Relaxed surfaces of Be2O2N3Sc3 (Cmc21)

Miller indices refer to the conventional cell with roughly a = 18.8 Å, b = 4.7 Å, c = 4.5 Å. A slab's termination, or an adsorbate's site, needn't be the most stable one. Unless it was free, the lattice is the bulk crystal's, which may come from another functional.

A (100) slab (8 Be, 12 N, 8 O and 12 Sc atoms), relaxed in r2SCAN with the first 20 atoms held:
40
Lattice="4.4957 0 0 0 4.6526 0 0 0 31.8955" pbc="T T F"
N 0.25 1.187 12.829
Sc 2.481 1.192 12.829
Sc 0.234 3.46 12.829
N 2.497 3.466 12.829
Sc 0.239 1.102 15.03
Sc 2.487 3.55 15.03
N 2.496 1.112 15.058
N 0.248 3.541 15.058
Be 2.245 1.541 16.837
Be 4.493 3.112 16.837
O 0.623 1.635 17.009
O 2.87 3.018 17.009
O 2.87 0.691 18.036
O 0.623 3.961 18.036
Be 4.493 0.785 18.207
Be 2.245 3.867 18.207
N 0.248 1.215 19.987
Sc 2.487 1.224 20.014
Sc 0.239 3.429 20.014
N 2.496 3.438 19.987
O 2.844 0.703 7.555
O 0.596 3.95 7.555
Be 4.352 0.615 7.679
Be 2.104 4.038 7.679
O 0.582 1.614 8.618
O 2.83 3.038 8.618
Be 2.207 1.576 8.706
Be 4.454 3.076 8.706
Sc 0.245 1.113 10.636
N 2.489 1.118 10.593
N 0.241 3.534 10.593
Sc 2.493 3.539 10.636
Sc 0.24 1.151 22.22
N 2.494 1.155 22.233
N 0.246 3.498 22.233
Sc 2.487 3.502 22.22
N 0.243 1.166 24.391
Sc 2.493 1.166 24.384
Sc 0.245 3.487 24.384
N 2.491 3.486 24.391

A (010) slab (20 Be, 30 N, 20 O and 30 Sc atoms), relaxed in r2SCAN:
100
Lattice="4.4957 0 0 0 18.7748 0 0 0 25.1487" pbc="T T F"
O 2.909 4.063 7.33
O 2.909 14.711 7.33
Be 4.38 3.834 7.719
Be 4.38 14.941 7.719
Sc 0.255 7.235 7.992
N 2.511 7.198 7.999
Sc 0.255 11.54 7.992
N 2.511 11.576 7.999
Sc 0.198 0 8.098
N 2.482 0 8.084
N 0.249 2.222 8.115
Sc 2.431 2.201 8.081
Be 2.282 5.312 8.142
N 0.261 9.387 8.079
Sc 2.496 9.387 8.071
Be 2.282 13.463 8.142
N 0.249 16.553 8.115
Sc 2.431 16.574 8.081
O 0.632 5.142 8.219
O 0.632 13.632 8.219
O 2.888 5.124 9.689
O 2.888 13.651 9.689
Be 0.007 5.322 9.774
Be 0.007 13.453 9.774
N 0.256 7.104 10.216
Sc 2.497 7.115 10.237
N 0.256 11.671 10.216
Sc 2.497 11.66 10.237
N 0.234 0 10.313
Sc 2.468 0 10.336
Sc 0.224 2.198 10.281
N 2.485 2.227 10.276
Sc 0.242 9.387 10.251
N 2.502 9.387 10.263
N 2.485 16.548 10.276
Sc 0.224 16.577 10.281
Be 2.256 3.994 10.613
Be 2.256 14.781 10.613
O 0.636 4.2 10.698
O 0.636 14.575 10.698
O 2.884 4.199 12.092
O 2.884 14.576 12.092
Be 0.007 4.023 12.189
Be 0.007 14.752 12.189
N 2.501 7.135 12.506
Sc 0.241 7.157 12.487
N 0.249 9.387 12.531
Sc 2.482 9.387 12.519
Sc 0.241 11.618 12.487
N 2.501 11.64 12.506
Sc 0.234 0 12.63
N 2.497 0 12.617
N 0.253 2.252 12.642
N 0.253 16.523 12.642
Sc 2.489 2.23 12.662
Sc 2.489 16.545 12.662
Be 2.255 5.364 12.96
Be 2.255 13.41 12.96
O 0.636 5.189 13.056
O 0.636 13.586 13.056
O 2.884 5.188 14.451
Be 0.009 5.394 14.535
Be 0.009 13.381 14.535
O 2.884 13.587 14.451
Sc 0.22 9.387 14.813
N 2.482 9.387 14.835
N 0.255 0 14.886
Sc 2.49 0 14.897
Sc 0.249 2.273 14.912
N 2.504 2.284 14.933
N 0.237 7.16 14.873
Sc 2.472 7.189 14.868
N 0.237 11.615 14.873
Sc 2.472 11.586 14.868
Sc 0.249 16.502 14.912
N 2.504 16.491 14.933
Be 2.254 4.065 15.374
Be 2.254 14.709 15.374
O 0.641 4.264 15.46
O 0.641 14.511 15.46
O 2.88 4.245 16.93
O 2.88 14.53 16.93
Be 0.034 4.076 17.006
N 2.497 7.165 17.033
N 2.497 11.609 17.033
Be 0.034 14.699 17.006
Sc 0.248 0 17.078
N 2.509 0 17.07
N 0.263 2.189 17.15
Sc 0.183 7.187 17.068
N 0.234 9.387 17.065
Sc 2.446 9.387 17.051
Sc 0.183 11.588 17.068
N 0.263 16.586 17.15
Sc 2.503 2.152 17.157
Sc 2.503 16.622 17.157
Be 2.132 5.553 17.43
Be 2.132 13.221 17.43
O 0.661 5.324 17.819
O 0.661 13.451 17.819

A (110) slab (12 Be, 18 N, 12 O and 18 Sc atoms), relaxed in r2SCAN with the first 20 atoms held:
60
Lattice="4.4957 0 0 0 9.6714 0 0 0 28.1398" pbc="T T F"
O 2.87 4.224 11.966
Be 4.493 4.08 12.098
Be 2.245 5.591 12.502
O 0.623 5.447 12.635
N 0.248 2.456 12.943
Sc 2.487 2.431 12.959
Sc 0.234 0.273 13.401
N 2.497 0.274 13.406
O 2.87 5.78 13.977
Be 4.493 5.969 14.027
N 0.248 7.8 14.016
Sc 2.487 7.829 14.018
Sc 0.239 2.962 15.099
N 2.496 2.991 15.101
Be 2.245 4.821 15.09
O 0.623 5.01 15.14
N 0.25 0.845 15.711
Sc 2.481 0.846 15.716
N 2.496 8.334 16.174
Sc 0.239 8.359 16.158
O 2.916 2.82 7.377
Be 4.405 2.76 7.792
Be 2.162 3.965 8.044
O 0.654 4.11 8.001
Sc 2.45 1.198 8.516
N 0.271 1.263 8.539
Sc 0.22 8.8 9.064
N 2.499 8.793 9.071
O 2.862 4.64 9.297
Be 0.034 4.858 9.323
N 0.255 6.674 9.596
Sc 2.472 6.715 9.614
Be 2.244 3.72 10.55
Sc 0.238 1.865 10.611
N 2.494 1.885 10.598
O 0.616 3.914 10.583
N 0.244 9.387 11.22
Sc 2.478 9.394 11.234
Sc 0.229 7.22 11.684
N 2.494 7.199 11.699
O 2.874 5.379 16.479
Be 0.001 5.216 16.615
Be 2.254 6.725 17.059
O 0.63 6.568 17.216
N 0.238 3.594 17.408
Sc 2.474 3.557 17.4
Sc 0.227 1.407 17.873
N 2.488 1.418 17.874
O 2.883 6.874 18.607
N 0.245 8.93 18.559
Sc 2.484 8.941 18.579
Be 0.017 7.049 18.669
Sc 0.187 4.109 19.513
N 2.499 4.143 19.48
Be 2.132 5.777 19.453
O 0.66 6.112 19.796
N 0.234 1.982 20.046
Sc 2.47 1.992 20.044
N 2.489 9.647 20.544
Sc 0.237 9.619 20.555

A (310) slab (12 Be, 18 N, 12 O and 18 Sc atoms), relaxed in r2SCAN:
60
Lattice="4.4957 0 0 0 11.6974 0 0 0 26.8123" pbc="T T F"
Sc 2.471 11.232 7.717
N 0.22 11.251 7.728
O 0.662 2.78 8.215
Be 2.112 2.545 8.578
Be 4.452 3.921 8.958
Sc 0.228 9.626 9.037
N 2.48 9.642 9.031
N 2.487 1.049 9.239
O 2.897 3.745 9.18
Sc 0.207 1.027 9.253
O 0.648 5.216 9.402
Be 2.128 5.016 9.599
N 0.24 7.93 10.373
Sc 2.473 7.981 10.383
O 2.872 5.92 10.597
Be 0.034 6.198 10.561
N 0.246 10.99 10.771
Sc 2.481 11.017 10.801
N 0.276 2.379 11.217
Sc 2.555 2.444 11.174
O 0.643 5.718 12.029
Be 2.265 5.533 12.083
Sc 0.24 9.23 12.093
N 2.489 9.244 12.106
Sc 0.266 0.684 12.497
N 2.522 0.698 12.492
Sc 0.277 3.801 12.815
N 2.527 3.876 12.797
O 2.9 6.595 13.145
Be 0.021 6.438 13.356
Be 2.269 8.035 13.456
O 0.653 7.879 13.668
N 0.279 10.597 14.015
Sc 2.525 10.673 13.997
N 0.274 2.077 14.32
Sc 2.514 2.091 14.316
N 0.241 5.23 14.706
Sc 2.488 5.243 14.72
Be 0.017 8.94 14.729
O 2.891 8.755 14.783
Sc 0.307 0.332 15.638
N 2.524 0.397 15.595
Sc 0.234 3.456 16.011
N 2.494 3.483 16.042
O 0.624 8.553 16.215
Be 2.282 8.275 16.252
Sc 0.225 6.493 16.429
N 2.488 6.543 16.44
Be 4.376 9.458 17.213
O 2.896 9.258 17.41
N 0.239 1.727 17.573
Sc 2.455 1.749 17.56
O 0.65 10.728 17.632
N 0.232 4.831 17.781
Sc 2.476 4.847 17.775
Be 2.205 10.552 17.854
Be 4.36 0.23 18.235
O 2.91 11.694 18.597
Sc 0.223 3.241 19.095
N 2.468 3.223 19.084

A (100) slab (32 Be, 48 N, 32 O and 48 Sc atoms), relaxed in r2SCAN with the first 80 atoms held:
160
Lattice="4.4957 0 0 0 18.6105 0 0 0 33.8464" pbc="T T F"
Sc 2.487 1.224 13.832
Sc 0.239 3.429 13.832
Sc 2.487 5.877 13.832
Sc 0.239 8.081 13.832
Sc 2.487 10.529 13.832
Sc 0.239 12.734 13.832
Sc 2.487 15.182 13.832
Sc 0.239 17.386 13.832
N 0.248 1.215 13.86
N 2.496 3.438 13.86
N 0.248 5.867 13.86
N 2.496 8.091 13.86
N 0.248 10.52 13.86
N 2.496 12.743 13.86
N 0.248 15.172 13.86
N 2.496 17.396 13.86
Be 4.493 0.785 15.639
Be 2.245 3.867 15.639
Be 4.493 5.438 15.639
Be 2.245 8.52 15.639
Be 4.493 10.091 15.639
Be 2.245 13.173 15.639
Be 4.493 14.743 15.639
Be 2.245 17.825 15.639
O 2.87 0.691 15.811
O 0.623 3.961 15.811
O 2.87 5.344 15.811
O 0.623 8.614 15.811
O 2.87 9.997 15.811
O 0.623 13.266 15.811
O 2.87 14.649 15.811
O 0.623 17.919 15.811
O 0.623 1.635 16.837
O 2.87 3.018 16.837
O 0.623 6.288 16.837
O 2.87 7.67 16.837
O 0.623 10.94 16.837
O 2.87 12.323 16.837
O 0.623 15.593 16.837
O 2.87 16.976 16.837
Be 2.245 1.541 17.009
Be 4.493 3.112 17.009
Be 2.245 6.194 17.009
Be 4.493 7.764 17.009
Be 2.245 10.846 17.009
Be 4.493 12.417 17.009
Be 2.245 15.499 17.009
Be 4.493 17.069 17.009
Sc 0.239 1.102 18.816
N 2.496 1.112 18.788
N 0.248 3.541 18.788
Sc 2.487 3.55 18.816
Sc 0.239 5.755 18.816
N 2.496 5.764 18.788
N 0.248 8.193 18.788
Sc 2.487 8.203 18.816
Sc 0.239 10.407 18.816
N 2.496 10.417 18.788
N 0.248 12.846 18.788
Sc 2.487 12.856 18.816
Sc 0.239 15.06 18.816
N 2.496 15.07 18.788
N 0.248 17.499 18.788
Sc 2.487 17.508 18.816
N 0.25 1.187 21.018
Sc 2.481 1.192 21.018
Sc 0.234 3.46 21.018
N 2.497 3.466 21.018
N 0.25 5.84 21.018
Sc 2.481 5.845 21.018
Sc 0.234 8.113 21.018
N 2.497 8.118 21.018
N 0.25 10.492 21.018
Sc 2.481 10.497 21.018
Sc 0.234 12.766 21.018
N 2.497 12.771 21.018
N 0.25 15.145 21.018
Sc 2.481 15.15 21.018
Sc 0.234 17.418 21.018
N 2.497 17.423 21.018
O 0.669 13.291 7.579
O 2.917 14.624 7.578
Be 2.163 13.327 7.921
Be 4.41 14.588 7.921
Sc 0.226 12.4 9.346
N 2.517 12.474 9.342
N 0.269 15.442 9.341
Sc 2.474 15.516 9.345
N 0.244 1.26 9.471
Sc 2.491 1.261 9.477
Sc 0.245 3.517 9.473
N 2.493 3.516 9.469
N 0.245 5.789 9.469
Sc 2.492 5.788 9.473
Sc 0.244 8.045 9.477
N 2.493 8.045 9.471
N 0.245 10.278 9.472
Sc 2.487 10.265 9.476
N 2.493 17.638 9.472
Sc 0.239 17.65 9.476
Sc 2.484 12.808 11.534
Sc 0.236 15.108 11.534
N 2.493 1.2 11.639
N 0.246 3.512 11.636
N 2.494 5.793 11.636
N 0.246 8.106 11.639
N 2.493 10.39 11.625
N 0.249 12.787 11.563
N 2.497 15.128 11.562
N 0.245 17.525 11.625
Sc 0.239 1.198 11.658
Sc 2.487 3.517 11.652
Sc 0.239 5.788 11.652
Sc 2.487 8.107 11.658
Sc 0.238 10.393 11.663
Sc 2.486 17.523 11.662
Sc 0.246 1.205 23.179
N 2.467 1.165 23.219
N 0.234 3.492 23.171
Sc 2.517 3.492 23.227
Sc 0.248 5.758 23.181
N 2.47 5.79 23.224
Sc 2.504 8.185 23.217
Sc 0.27 10.473 23.242
N 2.486 10.461 23.189
N 0.204 12.801 23.216
Sc 2.49 12.807 23.161
Sc 0.268 15.111 23.241
N 2.485 15.107 23.192
Sc 2.503 17.425 23.22
N 0.231 8.144 23.277
N 0.229 17.457 23.278
Be 2.215 0.922 25.041
Be 2.216 6.065 25.047
Be 4.451 12.799 25.01
Be 4.456 7.656 25.162
Be 4.455 17.948 25.176
O 0.585 0.889 25.295
O 0.585 6.104 25.291
O 2.83 7.605 25.32
O 2.818 12.797 25.345
O 2.831 17.997 25.331
O 0.584 11.367 25.515
O 0.584 14.23 25.521
Be 2.14 11.387 25.67
Be 2.142 14.212 25.663
O 2.861 2.193 25.787
O 2.861 4.817 25.828
Be 4.394 2.183 25.89
Be 4.393 4.82 25.907
Be 2.13 8.804 26.049
O 0.608 8.782 26.085
Be 4.366 10.124 26.141
Be 4.368 15.474 26.143
O 0.608 16.818 26.09
Be 2.131 16.796 26.055
Be 2.131 3.502 26.158
O 0.613 3.498 26.326
O 2.849 10.164 26.304
O 2.85 15.435 26.3
